Relaxed structures: amorphous SiO2/HfO2 with an oxide layer of 50% Pb and 50% Zr

Each slab has the added oxide between SiO2 below and HfO2 above. Learned potentials melted, quenched and relaxed it. DFT then relaxed only its middle, for up to 12 steps.

A slab (Hf24O108Pb4Si24Zr4), relaxed in r2SCAN:
164
Lattice="10.5 0 0 0 10.5 0 0 0 29" pbc="T T F"
O 4.412 6.795 5.015
O 7.144 5.593 5.116
O 6.762 8.245 5.154
O 9.366 8.758 5.163
O 7.743 0.365 5.349
O 1.712 7.989 5.345
Si 6.051 6.814 5.53
O 9.973 4.476 5.597
O 1.966 5.513 5.551
Si 2.872 6.86 5.735
Si 7.913 9.271 5.743
O 7.751 3.126 5.894
Si 8.308 4.665 5.92
O 5.55 1.588 6.024
Si 0.274 8.526 5.983
Si 7.18 1.645 6.224
Si 0.908 4.649 6.457
O 0.64 10.018 6.474
O 3.124 0.401 6.575
O 1.903 3.441 6.98
Si 4.538 0.977 7.142
O 5.881 6.712 7.142
O 10.245 7.582 7.183
O 8.402 5.485 7.317
O 3.268 7.054 7.313
Si 1.796 0.036 7.445
O 7.734 9.245 7.392
O 4.245 4.676 7.517
O 7.498 1.3 7.802
O 0.429 5.288 7.889
Si 4.544 6.226 7.9
Si 3.195 3.532 7.992
Si 9.655 6.299 7.968
O 5.365 10.351 7.993
O 4.045 2.17 8.1
O 1.057 1.199 8.34
Si 6.973 10.341 8.351
O 2.264 9.379 8.491
O 9.441 0.847 9.541
O 2.672 3.882 9.467
O 4.697 6.347 9.485
O 9.287 6.726 9.457
Si 0.467 1.274 9.807
O 7.149 10.243 9.929
Si 1.94 9.226 10.147
O 0.549 2.715 10.496
O 0.957 7.935 10.518
Si 8.609 10.477 10.598
O 1.214 0.102 10.65
Si 9.854 7.575 10.709
Si 1.704 3.854 10.768
O 9.207 9.034 10.797
Pb 7.601 3.694 11.018
Si 5.138 5.788 10.953
O 5.306 4.156 11.086
O 1.063 5.263 11.126
O 6.689 6.374 11.113
O 3.178 9.049 11.2
O 8.695 0.924 11.9
O 2.605 3.373 12.034
O 9.24 6.856 12.03
O 4.108 6.26 12.066
O 6.404 2.088 12.199
Si 7.692 6.376 12.424
O 3.872 0.738 12.544
Zr 4.404 2.663 12.524
Pb 2.085 6.394 12.703
Si 3.472 9.689 12.716
O 6.812 10.03 12.751
Si 7.405 1.018 12.884
O 7.787 4.859 12.923
O 7.029 7.444 13.454
O 4.671 8.837 13.47
O 2.136 9.464 13.639
Si 6.278 8.857 13.719
O 7.907 1.565 14.276
O 4.35 2.999 14.43
Pb 1.05 2.749 14.998
O 9.546 9.452 15.03
O 6.777 9.293 15.193
Hf 1.022 9.488 15.311
O 9.542 3.681 15.811
Zr 7.925 2.577 15.976
Si 8.206 9.555 15.955
Pb 9.531 6.102 16.128
O 1.459 0.675 16.228
O 2.243 3.997 16.314
O 1.369 7.877 16.296
O 5.768 1.326 16.411
Zr 4.611 2.864 16.404
O 6.444 3.942 16.412
O 8.174 0.479 16.75
O 8.244 8.374 17.074
O 3.131 2.267 17.947
O 0.303 5.883 18.032
O 8.069 2.631 18.102
O 8.168 5.886 18.058
O 2.94 9.495 18.104
O 0.477 2.499 18.243
Hf 1.735 4.274 18.245
O 5.611 6.029 18.233
O 2.835 6.062 18.179
O 0.352 9.543 18.19
Hf 6.691 0.865 18.3
Hf 1.734 7.79 18.349
O 5.872 9.479 18.264
Hf 1.683 0.711 18.358
O 5.567 2.674 18.452
Zr 6.884 7.644 18.462
Hf 6.859 4.331 18.593
O 8.359 0.568 19.534
Hf 9.547 2.485 19.65
Hf 9.566 5.939 19.692
Hf 4.202 6.026 19.728
Hf 4.281 9.485 19.691
Hf 9.613 9.498 19.74
Hf 4.132 2.425 19.819
O 3.101 4.18 19.789
O 8.386 7.819 19.795
O 3.134 7.799 19.949
O 3.046 0.703 19.97
O 8.377 4.24 19.983
O 5.608 0.768 20.135
O 0.391 4.287 20.108
O 0.427 7.679 20.074
O 0.364 0.754 20.15
O 5.63 4.381 20.24
O 5.637 7.745 20.18
O 4.492 2.511 21.841
O 9.746 2.51 21.817
O 4.492 6.01 21.84
O 9.745 6.008 21.817
O 4.491 9.51 21.84
O 9.745 9.509 21.817
O 1.774 2.503 22.026
O 7.019 2.512 22.024
O 1.773 6.005 22.023
O 7.019 6.01 22.025
O 1.774 9.505 22.026
O 7.017 9.511 22.027
Hf 0.66 0.754 22.305
Hf 5.904 0.761 22.322
Hf 0.66 4.254 22.302
Hf 5.904 4.26 22.323
Hf 0.659 7.755 22.302
Hf 5.904 7.759 22.322
Hf 3.24 2.504 23.424
Hf 8.496 2.509 23.404
Hf 3.239 6.004 23.422
Hf 8.496 6.008 23.404
Hf 3.24 9.504 23.424
Hf 8.495 9.509 23.404
O 2.091 0.754 23.845
O 4.535 0.758 23.796
O 7.348 0.762 23.839
O 9.787 0.759 23.772
O 2.092 4.254 23.84
O 4.535 4.258 23.798
O 7.35 4.261 23.84
O 9.79 4.256 23.773
O 2.092 7.754 23.84
O 4.535 7.756 23.797
O 7.35 7.759 23.839
O 9.789 7.76 23.771

A slab (Hf24O108Pb4Si24Zr4), relaxed in r2SCAN:
164
Lattice="10.5 0 0 0 10.5 0 0 0 29" pbc="T T F"
O 4.008 6.889 5.023
O 1.86 5.415 5.149
O 0.987 2.714 5.161
O 1.375 8.033 5.207
O 0.278 0.039 5.354
O 5.607 4.732 5.394
O 6.736 7.254 5.408
Si 2.464 6.873 5.62
O 9.162 8.438 5.561
O 5.872 1.86 5.744
Si 5.41 6.345 5.717
Si 0.933 4.253 5.783
O 9.908 4.815 5.888
Si 0.179 8.973 5.86
Si 1.073 1.298 6.013
O 6.916 9.828 6.007
O 2.594 0.757 6.234
Si 6.163 3.413 6.211
O 7.766 3.491 6.229
Si 7.649 8.38 6.199
Si 6.219 0.589 6.741
Si 8.824 4.387 7.029
O 2.664 7.051 7.24
O 1.383 4.031 7.312
O 5.21 6.527 7.316
O 4.829 0.07 7.437
O 0.527 1.597 7.543
O 0.377 8.959 7.459
Si 3.307 0.58 7.689
O 5.564 3.476 7.711
O 8.032 5.595 7.709
O 7.77 8.082 7.809
O 7.292 1.156 7.853
Si 3.836 6.4 8.167
O 3.392 2.081 8.312
Si 0.557 3.048 8.291
O 9.531 3.603 8.269
O 3.46 4.846 8.29
Si 4.21 3.451 8.575
O 2.446 10.055 8.651
Si 7.903 6.803 8.776
Si 1.019 9.304 8.896
Si 7.372 0.86 9.482
O 4.049 7.204 9.528
O 9.232 6.887 9.658
O 1.158 3.095 9.781
O 6.67 6.688 9.832
O 1.124 7.953 9.787
O 0.214 10.407 9.753
O 8.649 1.778 10.034
O 5.928 0.917 10.143
O 4.659 3.498 10.121
O 8.155 9.99 10.146
Si 9.448 0.44 10.568
Si 0.041 7.018 10.609
Si 5.271 7.057 10.6
O 0.626 5.51 10.78
Si 1.188 4.044 11.114
O 5.415 8.403 11.449
Pb 4.535 10.425 11.414
Si 4.305 4.268 11.486
O 4.863 5.794 11.534
O 2.695 4.23 11.659
O 10.13 7.687 12.001
O 9.941 0.666 12.094
O 0.362 3.226 12.237
Pb 7.976 7.858 12.576
O 5.009 3.48 12.694
Si 10.494 1.884 13.064
O 7.803 5.804 13.329
O 1.288 1.283 13.849
O 9.278 2.266 14.055
Zr 5.059 3.818 14.614
Pb 0.179 9.119 14.575
O 6.838 1.395 14.813
O 3.919 10.136 14.875
O 3.438 4.87 14.986
O 10.361 5.131 15.07
Hf 8.369 5.536 15.105
O 8.837 7.721 15.146
Si 8.438 1.381 15.157
O 4.287 2.165 15.248
O 9.015 10.378 15.219
Hf 2.513 1.058 15.457
O 6.862 4.139 15.543
Pb 4.268 7.733 15.648
O 6.451 9.277 15.72
Hf 1.573 4.847 15.897
Hf 5.428 0.523 15.976
O 6.821 6.749 16.057
Si 7.61 8.237 16.108
O 1.356 10.175 16.301
O 1.739 2.821 16.386
O 2.099 6.681 16.549
O 8.565 2.175 16.58
O 3.744 0.581 17.301
Zr 7.206 3.279 17.506
O 8.399 5.13 17.615
O 5.967 1.652 17.709
O 7.979 8.24 17.695
O 5.149 7.783 17.794
O 0.748 4.839 17.975
O 5.737 4.796 18.012
O 0.046 1.301 18.137
O 0.129 8.378 18.093
Hf 6.812 6.516 18.215
Hf 1.315 10.146 18.306
Hf 1.441 2.805 18.441
Hf 1.522 6.869 18.453
O 3.318 3.411 18.671
O 2.585 8.662 18.798
Hf 4.414 1.352 19.176
O 2.36 1.142 19.298
O 8.256 3.124 19.299
Hf 9.477 4.899 19.426
O 3.133 6.283 19.465
Zr 9.17 8.47 19.519
O 8.113 10.178 19.543
Zr 9.191 1.286 19.623
Hf 4.466 4.719 19.582
Hf 4.337 8.193 19.554
O 8.227 6.575 19.705
O 5.085 10.057 19.906
O 0.224 3.188 20.032
O 0.235 6.498 20.013
O 5.615 6.561 20.027
O 5.42 2.971 20.089
O 0.138 10.042 20.058
O 4.253 1.297 21.692
O 9.504 1.3 21.681
O 4.253 4.796 21.692
O 9.507 4.802 21.678
O 4.249 8.304 21.693
O 9.503 8.311 21.678
O 1.535 1.301 21.884
O 6.781 1.298 21.886
O 1.536 4.798 21.88
O 6.781 4.801 21.878
O 1.532 8.303 21.885
O 6.779 8.301 21.879
Hf 0.421 3.049 22.163
Hf 5.668 3.049 22.172
Hf 0.422 6.55 22.161
Hf 5.667 6.55 22.173
Hf 5.665 10.05 22.175
Hf 0.419 10.053 22.166
Hf 3.005 1.298 23.278
Hf 8.259 1.299 23.269
Hf 3.004 4.796 23.276
Hf 8.257 4.801 23.263
Hf 3.003 8.3 23.279
Hf 8.256 8.301 23.264
O 4.301 3.046 23.648
O 9.552 3.052 23.634
O 4.302 6.548 23.648
O 9.554 6.553 23.631
O 9.552 10.053 23.641
O 1.857 3.05 23.699
O 7.112 3.054 23.694
O 1.859 6.547 23.694
O 7.113 6.552 23.692
O 4.301 10.049 23.654
O 7.111 10.048 23.697
O 1.857 10.051 23.699

A slab (Hf24O108Pb4Si24Zr4), relaxed in r2SCAN:
164
Lattice="10.5 0 0 0 10.5 0 0 0 30" pbc="T T F"
O 7.545 0.778 5.486
O 10.329 0.141 5.602
O 1.851 8.677 5.713
O 4.796 1.503 5.829
O 2.401 5.958 5.931
O 2.276 0.732 5.979
O 6.737 3.185 5.998
Si 8.825 0.057 6.214
Si 6.364 1.635 6.243
O 4.416 7.71 6.215
O 8.548 8.969 6.209
Si 1.202 10.078 6.307
O 6.147 5.694 6.409
Si 2.773 7.508 6.367
O 2.776 3.269 6.489
Si 3.366 1.736 6.596
O 0.393 4.509 6.946
Si 2.027 4.667 6.899
Si 6.69 4.343 7.11
O 9.346 6.672 7.15
Si 5.548 6.995 7.171
Si 8.456 7.984 7.475
O 8.913 0.657 7.746
O 8.212 4.478 7.653
O 6.854 7.806 7.683
O 6.475 1.238 7.825
Si 9.656 5.201 7.761
O 0.888 9.844 7.897
O 2.497 7.604 7.966
O 3.584 1.217 8.112
O 5.593 3.934 8.252
O 2.55 5.073 8.387
O 4.798 6.534 8.531
Si 7.773 1.135 8.808
O 9.142 8.653 8.779
Si 3.217 6.475 8.877
Si 0.05 9.358 9.2
O 10.115 5.268 9.308
O 8.386 2.437 9.541
Si 3.968 1.066 9.656
Si 5.441 3.767 9.86
O 7.286 0.17 10.041
O 4.678 10.139 9.983
O 5.07 2.204 10.057
O 10.21 0.084 10.178
O 0.792 8.259 10.181
O 2.946 6.803 10.408
O 2.617 1.262 10.536
O 1.195 3.514 10.458
O 6.844 4.217 10.55
Si 0.133 4.707 10.706
O 4.357 4.521 10.798
Si 8.091 3.261 10.902
Si 6.013 10.056 10.935
Si 1.612 7.293 11.186
Si 1.835 2.372 11.405
O 9.336 4.094 11.463
O 0.718 5.952 11.534
O 6.558 8.723 11.577
Pb 9.119 10.157 11.983
O 7.668 2.226 12.078
O 5.632 0.609 12.158
O 0.646 1.807 12.359
O 2.864 3.058 12.445
Si 4.082 4.119 12.382
O 2.048 7.875 12.608
Si 6.28 1.884 12.878
O 5.367 3.225 12.958
O 3.723 5.424 13.217
Pb 6.16 7.125 13.305
Si 0.446 2.056 13.971
O 9.452 1.365 14.136
O 6.781 1.365 14.338
Zr 2.568 6.833 14.283
O 7.96 5.824 14.355
O 0.517 3.527 14.584
O 1.489 1.085 14.723
O 7.478 8.404 14.688
O 10.147 8.948 14.685
O 0.683 6.336 14.878
Hf 9.319 7.175 15.102
Si 8.187 1.459 15.157
O 4.367 7.416 15.194
O 2.268 8.633 15.369
O 5.614 4.823 15.816
Zr 0.912 10.012 15.773
O 8.225 2.892 15.859
Hf 7.54 4.679 15.956
O 2.763 5.373 15.983
O 8.368 0.349 16.309
Pb 3.72 2.681 16.337
Hf 0.915 4.606 16.259
O 9.447 5.389 16.403
Hf 7.14 8.999 16.535
Zr 3.907 8.958 16.633
O 5.466 10.309 16.906
Zr 4.507 6.003 16.988
O 8.764 7.713 17.003
O 2.653 10.495 17.07
O 1.664 2.925 17.18
O 5.871 7.628 17.236
O 0.227 10.462 17.684
O 3.35 7.641 17.984
O 4.176 4.405 18.138
O 7.476 4.931 18.087
O 0.486 5.207 18.333
Hf 9.131 6.042 18.405
O 7.472 9.927 18.384
Hf 9.09 0.793 18.478
O 3.955 1.732 18.495
O 7.492 2.091 18.628
Hf 1.857 1.074 18.677
Hf 5.784 0.886 18.826
O 10.384 2.153 19.123
O 8.707 7.385 19.754
Hf 3.93 3.564 19.927
Hf 7.178 3.806 19.892
Hf 0.655 3.895 19.927
O 2.179 2.544 20.09
Pb 2.469 8.044 20.129
Hf 7.63 8.938 20.073
O 5.653 2.44 20.207
O 9.135 4.69 20.213
O 2.159 10.293 20.155
O 5.801 10.086 20.314
O 9.027 10.335 20.308
O 2.295 5.018 20.421
O 5.677 4.987 20.391
O 0.432 3.786 22.043
O 3.933 3.785 22.04
O 7.435 3.787 22.038
O 0.425 9.037 22.035
O 3.934 9.036 22.035
O 7.444 9.037 22.035
O 0.432 1.064 22.229
O 3.933 1.061 22.231
O 7.435 1.064 22.226
O 0.43 6.312 22.231
O 3.932 6.31 22.232
O 7.433 6.313 22.227
Hf 2.179 5.196 22.525
Hf 5.683 5.197 22.522
Hf 9.181 5.195 22.523
Hf 2.18 10.45 22.518
Hf 5.686 10.448 22.517
Hf 9.183 10.445 22.52
Hf 0.432 2.53 23.624
Hf 3.933 2.533 23.622
Hf 7.435 2.531 23.62
Hf 0.429 7.784 23.619
Hf 3.933 7.783 23.619
Hf 7.434 7.783 23.618
O 2.182 1.384 24.046
O 5.684 1.383 24.045
O 9.183 1.38 24.047
O 2.183 3.826 23.998
O 5.684 3.825 23.993
O 9.178 3.823 23.996
O 2.181 6.637 24.047
O 5.683 6.635 24.045
O 9.18 6.631 24.047
O 2.179 9.076 23.986
O 5.685 9.076 23.987
O 9.183 9.075 23.998

A slab (Hf24O108Pb4Si24Zr4), relaxed in r2SCAN:
164
Lattice="10.5 0 0 0 10.5 0 0 0 29" pbc="T T F"
O 3.939 5.173 5.075
O 6.318 6.711 5.053
O 8.316 8.392 5.231
O 1.421 1.264 5.306
O 9.181 1.003 5.373
O 1.202 4.577 5.371
O 3.978 0.631 5.507
O 5.67 9.144 5.539
O 0.269 9.429 5.507
O 8.992 4.563 5.569
O 10.44 6.802 5.579
O 6.534 1.057 5.731
Si 5.37 5.598 5.744
Si 6.825 8.054 5.814
Si 0.126 0.5 5.89
O 6.305 4.277 5.901
Si 9.786 8.22 5.937
Si 2.709 4.539 5.963
Si 10.389 5.257 6.052
Si 5.329 0.082 6.182
Si 2.78 1.459 6.175
O 3.137 3.019 6.26
Si 7.97 1.132 6.454
Si 7.769 4.099 6.559
O 8.038 2.604 7.089
O 4.993 6.322 7.145
O 2.613 5.385 7.347
O 7.034 8.044 7.443
O 0.086 0.824 7.502
O 9.595 8.329 7.553
O 8.042 10.459 7.566
O 2.591 0.856 7.676
O 10.423 5.112 7.686
O 5.168 0.045 7.805
O 7.86 4.992 7.909
Si 8.206 8.943 8.131
Si 3.793 6.082 8.188
Si 1.27 0.757 8.603
Si 9.235 4.966 8.778
O 3.237 7.406 8.932
Si 4.968 0.192 9.416
O 4.428 5.14 9.387
O 1.167 9.872 9.409
O 1.34 1.987 9.63
O 8.23 9.042 9.732
O 9.45 3.7 9.754
O 9.145 6.268 9.761
O 3.842 1.24 9.902
O 6.329 0.786 10.069
O 4.581 9.271 10.125
Si 3.587 8.016 10.402
O 6.638 6.144 10.527
Si 2.544 1.735 10.709
Si 5.149 5.568 10.787
Si 1.217 9.676 11.021
Si 8.157 6.257 11.052
O 2.245 8.436 11.238
O 4.285 6.863 11.318
Si 8.615 9.138 11.305
O 8.048 2.33 11.438
Si 9.179 3.484 11.351
Si 6.933 1.181 11.522
O 2.807 3.001 11.601
O 10.204 9.462 11.552
O 1.932 0.506 11.655
O 5.294 4.37 11.852
O 8.536 4.915 11.902
O 8.351 7.638 11.901
O 7.689 10.289 12.018
O 10.444 3.097 12.239
O 5.747 1.794 12.494
Si 5.268 3.285 13.074
Zr 1.689 3.01 13.298
O 3.884 3.451 13.942
O 6.271 3.658 14.318
O 1.282 4.557 14.395
O 1.507 1.475 14.53
Pb 8.403 4.636 14.913
Pb 3.498 8.398 15.086
O 5.58 8.938 15.436
O 5.959 6.028 15.634
Zr 4.887 4.428 15.813
Pb 6.633 0.601 16.057
Hf 1.652 4.636 16.314
O 3.395 5.79 16.259
Hf 1.784 1.361 16.445
O 8.394 6.459 16.351
O 3.224 2.857 16.513
O 2.956 10.101 16.457
O 8.076 3.314 16.649
Zr 6.749 7.704 16.562
O 8.008 9.323 16.665
O 0.549 2.972 16.927
O 0.594 6.084 16.924
O 5.022 4.408 17.935
O 0.001 0.746 18.016
O 7.897 0.962 18.035
Hf 9.487 6.456 17.999
O 5.203 8.115 18.03
O 5.17 0.956 18.093
Hf 9.206 2.612 18.072
O 2.677 7.999 18.24
O 10.388 8.273 18.223
O 2.614 1.141 18.398
O 2.439 4.532 18.356
Hf 3.67 9.817 18.43
Zr 3.664 6.264 18.544
Hf 8.984 9.755 18.478
O 7.739 7.534 18.648
Hf 3.735 2.849 18.677
O 9.703 4.551 18.652
Hf 6.481 1.133 19.688
O 7.73 2.694 19.688
Pb 6.884 4.676 19.665
Hf 1.118 1.044 19.841
Hf 0.961 4.52 19.831
Hf 1.184 8.052 19.786
Hf 6.232 8.195 19.826
O 7.512 9.823 19.909
O 2.258 6.276 20.033
O 2.291 9.79 19.957
O 2.289 2.853 20.124
O 4.997 6.49 20.146
O 5.066 2.688 20.191
O 10.313 2.661 20.157
O 10.251 6.415 20.19
O 4.957 9.784 20.161
O 10.238 9.862 20.254
O 0.908 1.05 21.888
O 6.159 1.051 21.89
O 0.909 4.56 21.886
O 6.159 4.556 21.89
O 0.91 8.058 21.887
O 6.159 8.057 21.89
O 3.631 1.061 22.084
O 8.881 1.062 22.084
O 3.632 4.56 22.085
O 8.88 4.56 22.082
O 3.631 8.059 22.083
O 8.883 8.059 22.083
Hf 4.746 2.811 22.377
Hf 9.995 2.812 22.373
Hf 4.747 6.311 22.374
Hf 9.997 6.31 22.371
Hf 4.747 9.81 22.373
Hf 9.997 9.81 22.371
Hf 2.161 1.057 23.473
Hf 7.411 1.058 23.474
Hf 2.16 4.559 23.472
Hf 7.412 4.559 23.475
Hf 2.161 8.058 23.472
Hf 7.413 8.058 23.474
O 0.868 2.811 23.842
O 6.118 2.809 23.848
O 0.868 6.311 23.844
O 6.118 6.313 23.846
O 0.868 9.81 23.844
O 6.119 9.81 23.846
O 3.309 2.809 23.9
O 8.559 2.811 23.9
O 3.309 6.309 23.898
O 8.56 6.308 23.898
O 3.308 9.809 23.897
O 8.56 9.809 23.897

A slab (Hf24O108Pb4Si24Zr4), relaxed in r2SCAN:
164
Lattice="10.5 0 0 0 10.5 0 0 0 30" pbc="T T F"
O 1.486 5.811 5.488
O 2.027 2.975 5.744
O 1.448 0.438 5.782
O 0.643 8.482 5.845
O 9.312 0.175 6.163
O 3.98 1.221 6.159
O 10.128 4.132 6.241
Si 1.259 4.335 6.201
O 6.756 0.891 6.325
Si 1.515 7.2 6.397
O 5.111 9.277 6.406
Si 0.287 9.986 6.404
Si 2.407 1.551 6.478
O 3.102 7.544 6.611
Si 5.26 0.381 6.73
Si 8.188 0.898 7.137
Si 4.492 8.036 7.289
O 7.865 5.227 7.418
O 8.543 2.497 7.464
Si 9.067 4.085 7.496
O 5.612 6.841 7.484
O 1.867 4.511 7.705
O 0.76 6.857 7.803
O 0.387 9.993 8.027
O 2.063 1.444 8.108
O 5.217 0.581 8.331
Si 6.961 6.324 8.283
O 8.077 10.421 8.482
Si 0.943 5.465 8.624
O 10.018 4.666 8.747
O 7.754 7.709 8.716
O 4.125 8.691 8.746
Si 0.948 0.635 9.028
Si 4.861 9.972 9.439
Si 7.764 9.148 9.461
O 6.587 5.459 9.595
O 10.288 1.645 9.682
O 8.197 3.283 10.05
O 6.266 9.395 10.045
O 1.573 5.727 10.07
O 1.654 0.078 10.354
O 5.619 3.146 10.447
Si 6.892 4.136 10.491
O 4.143 0.021 10.74
O 3.051 2.401 10.682
O 8.805 8.951 10.678
Si 9.321 2.373 10.815
Si 2.819 0.867 11.149
O 3.864 4.878 11.117
Si 4.266 3.304 11.339
Si 2.46 5.597 11.404
O 8.493 1.278 11.689
O 10.149 3.333 11.845
O 7.14 4.658 11.992
O 2.569 7.048 12.143
Si 8.872 8.361 12.209
O 7.742 7.188 12.41
O 1.73 4.726 12.562
O 10.332 7.832 12.586
Pb 4.583 8.303 12.557
O 2.702 0.717 12.727
O 4.494 2.805 12.839
O 6.182 0.467 12.915
Si 7.779 0.62 13.025
Si 6.963 5.894 13
O 8.427 9.615 13.145
Si 0.398 3.956 13.182
O 5.394 6.303 13.285
Pb 0.335 0.655 13.761
Zr 4.461 0.971 13.81
Zr 1.216 6.918 13.766
O 10.333 5.33 13.924
O 0.696 2.826 14.249
O 8.263 1.437 14.33
O 3.873 9.526 14.418
O 7.245 5.382 14.502
O 1.245 8.571 14.894
O 3.098 6.64 14.964
Zr 5.261 5.87 15.397
O 4.251 1.642 15.598
O 8.905 7.723 15.637
O 10.18 0.198 15.827
O 6.751 10.097 15.924
Pb 8.977 5.453 16.007
O 5.186 7.821 15.966
Hf 3.2 8.399 15.976
O 4.64 4.133 16.206
Zr 8.218 0.797 16.348
Hf 10.376 8.763 16.542
Si 4.856 2.61 16.724
O 6.785 6.161 16.828
Hf 7.177 8.344 16.801
O 0.986 7.011 16.921
O 6.462 2.321 16.99
O 2.077 9.791 17.248
O 8.717 9.634 17.474
Pb 1.705 2.826 17.811
O 4.054 2.116 18.099
O 3.448 7.81 18.188
O 8.6 1.667 18.281
O 8.605 7.344 18.281
O 2.68 4.827 18.508
O 8.312 4.607 18.616
O 6.172 8.123 18.58
Hf 1.851 6.627 18.667
Hf 7.088 2.99 18.847
O 5.681 4.511 18.755
Si 1.723 9.901 18.831
Hf 6.887 6.206 18.922
O 0.681 8.646 19.034
O 0.871 0.747 19.087
O 0.281 3.152 19.621
O 0.229 6.296 19.875
Hf 9.408 8.049 19.931
Hf 4.581 8.244 19.89
Hf 4.356 1.239 20.038
Hf 9.628 1.29 19.962
Hf 4.093 4.731 20.019
O 2.848 9.885 20.035
Hf 9.645 4.647 20.12
O 5.843 2.423 20.239
O 5.364 10.056 20.152
O 5.43 6.422 20.323
O 8.799 9.947 20.398
O 3.133 2.937 20.545
O 2.957 6.492 20.501
O 8.378 2.898 20.557
O 8.212 6.415 20.576
O 9.442 1.183 22.147
O 4.195 1.173 22.159
O 4.199 4.676 22.156
O 9.444 4.68 22.15
O 4.199 8.168 22.162
O 9.446 8.177 22.151
O 1.668 1.169 22.343
O 1.669 4.668 22.345
O 1.673 8.167 22.35
O 6.915 1.183 22.351
O 6.917 4.685 22.355
O 6.917 8.18 22.354
Hf 2.785 2.92 22.636
Hf 8.03 2.933 22.635
Hf 2.787 6.416 22.64
Hf 8.032 6.432 22.64
Hf 2.785 9.919 22.641
Hf 8.03 9.932 22.634
Hf 0.195 1.171 23.731
Hf 5.446 1.178 23.744
Hf 0.196 4.669 23.734
Hf 5.446 4.678 23.746
Hf 0.197 8.169 23.735
Hf 5.448 8.176 23.748
O 4.152 2.928 24.113
O 9.403 2.928 24.107
O 4.149 6.42 24.121
O 9.4 6.427 24.113
O 4.149 9.925 24.12
O 9.399 9.932 24.105
O 1.344 2.917 24.157
O 6.595 2.93 24.166
O 1.341 6.416 24.158
O 6.594 6.432 24.172
O 1.34 9.918 24.158
O 6.592 9.93 24.163

A slab (Hf24O108Pb4Si24Zr4), relaxed in r2SCAN:
164
Lattice="10.5 0 0 0 10.5 0 0 0 29" pbc="T T F"
O 3.78 10.468 5.122
O 1.109 0.936 5.201
O 9.047 0.356 5.412
O 6.567 9.819 5.381
O 8.426 7.992 5.539
Si 2.573 0.771 5.882
Si 8.095 9.594 5.913
Si 10.237 1.318 6.036
O 10.096 2.97 6.046
O 6.473 6.124 6.038
Si 5.128 10.182 6.046
O 3.135 2.263 6.22
O 8.878 5.301 6.285
Si 7.968 6.648 6.395
O 5.051 3.951 6.566
O 5.435 1.147 6.728
O 4.681 8.892 6.932
Si 4.541 2.48 7.016
Si 9.962 4.317 7.008
Si 5.628 5.337 7.189
O 0.673 5.413 7.288
O 2.347 10.496 7.317
O 8.275 9.634 7.526
O 10.433 0.871 7.591
O 2.32 7.533 7.706
O 4.578 6.407 7.796
Si 3.906 7.888 7.945
O 7.896 7.128 7.964
Si 0.96 6.769 8.182
O 10.276 7.886 8.169
Si 1.273 0.52 8.422
O 6.603 4.826 8.387
O 9.624 3.639 8.455
Si 8.754 8.41 8.478
O 4.354 2.448 8.623
O 1.905 1.756 9.268
O 4.149 8.544 9.406
O 0.985 9.851 9.514
O 1.193 6.236 9.679
Si 3.232 2.54 9.775
O 8.329 8.786 9.947
Si 9.306 3.5 10.034
Si 6.641 4.933 10.035
O 2.726 4.047 10.092
O 8.862 1.972 10.361
O 8.132 4.513 10.435
Si 2.29 5.508 10.607
O 3.624 6.393 10.742
O 5.599 3.925 10.759
O 6.406 6.351 10.773
Si 3.844 7.993 10.896
O 4.034 1.907 11.049
O 10.477 3.938 11.065
Si 1.1 9.475 11.095
O 2.469 8.665 11.428
Si 8.711 8.898 11.493
O 10.309 8.578 11.589
Si 5.333 2.659 11.726
Si 8.323 1.495 11.833
O 1.079 0.331 11.921
O 6.72 1.846 11.913
O 5.074 8.204 11.929
O 8.394 10.383 12.001
O 1.629 5.563 12.086
Si 6.306 7.137 12.204
O 7.761 7.9 12.351
Si 0.447 4.497 12.515
O 9.294 2.114 12.961
O 4.789 3.088 13.206
O 1.363 3.402 13.285
Zr 1.058 1.413 13.544
O 10.033 5.208 13.626
O 6.025 6.31 13.574
O 3.018 1.277 14.023
Pb 3.122 4.931 14.299
Si 4.346 2.079 14.479
O 5.684 1.241 14.807
Pb 9.076 8.688 14.893
O 0.061 0.59 14.969
O 6.078 8.683 15.067
Pb 8.564 1.801 15.244
Pb 2.382 8.957 15.441
O 3.962 3.208 15.617
Zr 5.935 6.851 15.596
Zr 10.337 5.233 15.662
O 1.568 4.302 15.946
O 3.812 7.193 15.979
O 10.402 7.172 16.11
O 3.779 0.015 16.222
Zr 5.851 10.3 16.205
O 8.917 3.983 16.281
O 7.833 6.935 16.27
O 8.092 10.104 16.303
Hf 2.824 3.386 17.464
O 1.769 1.652 17.625
O 5.409 5.962 17.587
O 6.62 0.928 17.724
O 2.317 8.87 17.793
O 10.354 5.393 17.942
Hf 9.085 7.221 17.939
O 4.968 9.025 17.883
O 10.062 9.064 17.959
O 9.476 1.888 18.113
O 4.264 2.07 18.114
O 2.777 5.377 18.091
Hf 3.68 7.189 18.097
Hf 3.297 0.242 18.206
Hf 8.845 3.91 18.313
Hf 8.534 0.027 18.365
O 7.678 8.539 18.66
O 7.005 3.441 18.837
O 7.936 5.739 18.902
Hf 0.649 1.831 19.415
Hf 5.842 1.908 19.43
O 1.881 3.502 19.357
Hf 6.034 5.289 19.391
Hf 1.164 5.451 19.52
Hf 0.906 8.891 19.472
Hf 6.054 9.103 19.586
O 1.927 0.176 19.701
O 2.191 7.226 19.661
O 4.62 0.156 19.904
O 7.222 0.278 19.942
O 4.995 7.172 19.863
O 10.125 7.18 19.866
O 9.945 0.113 19.969
O 4.84 3.745 20.01
O 9.973 3.674 19.974
O 0.678 1.922 21.603
O 5.931 1.923 21.608
O 0.681 5.419 21.601
O 5.93 5.424 21.609
O 0.68 8.92 21.603
O 5.934 8.92 21.607
O 3.406 1.925 21.805
O 8.651 1.924 21.796
O 3.404 5.426 21.803
O 8.654 5.426 21.796
O 3.403 8.927 21.805
O 8.655 8.924 21.797
Hf 4.519 0.175 22.096
Hf 9.769 0.175 22.085
Hf 4.52 3.677 22.093
Hf 9.768 3.675 22.083
Hf 4.518 7.177 22.095
Hf 9.77 7.175 22.084
Hf 1.932 1.924 23.189
Hf 7.185 1.922 23.191
Hf 1.932 5.422 23.189
Hf 7.187 5.425 23.19
Hf 1.93 8.923 23.19
Hf 7.188 8.921 23.191
O 0.639 0.174 23.558
O 3.079 0.175 23.62
O 5.893 0.173 23.565
O 8.335 0.173 23.612
O 0.638 3.675 23.557
O 3.08 3.675 23.617
O 5.892 3.677 23.566
O 8.333 3.675 23.609
O 0.638 7.174 23.558
O 3.078 7.175 23.618
O 5.892 7.179 23.565
O 8.335 7.173 23.614
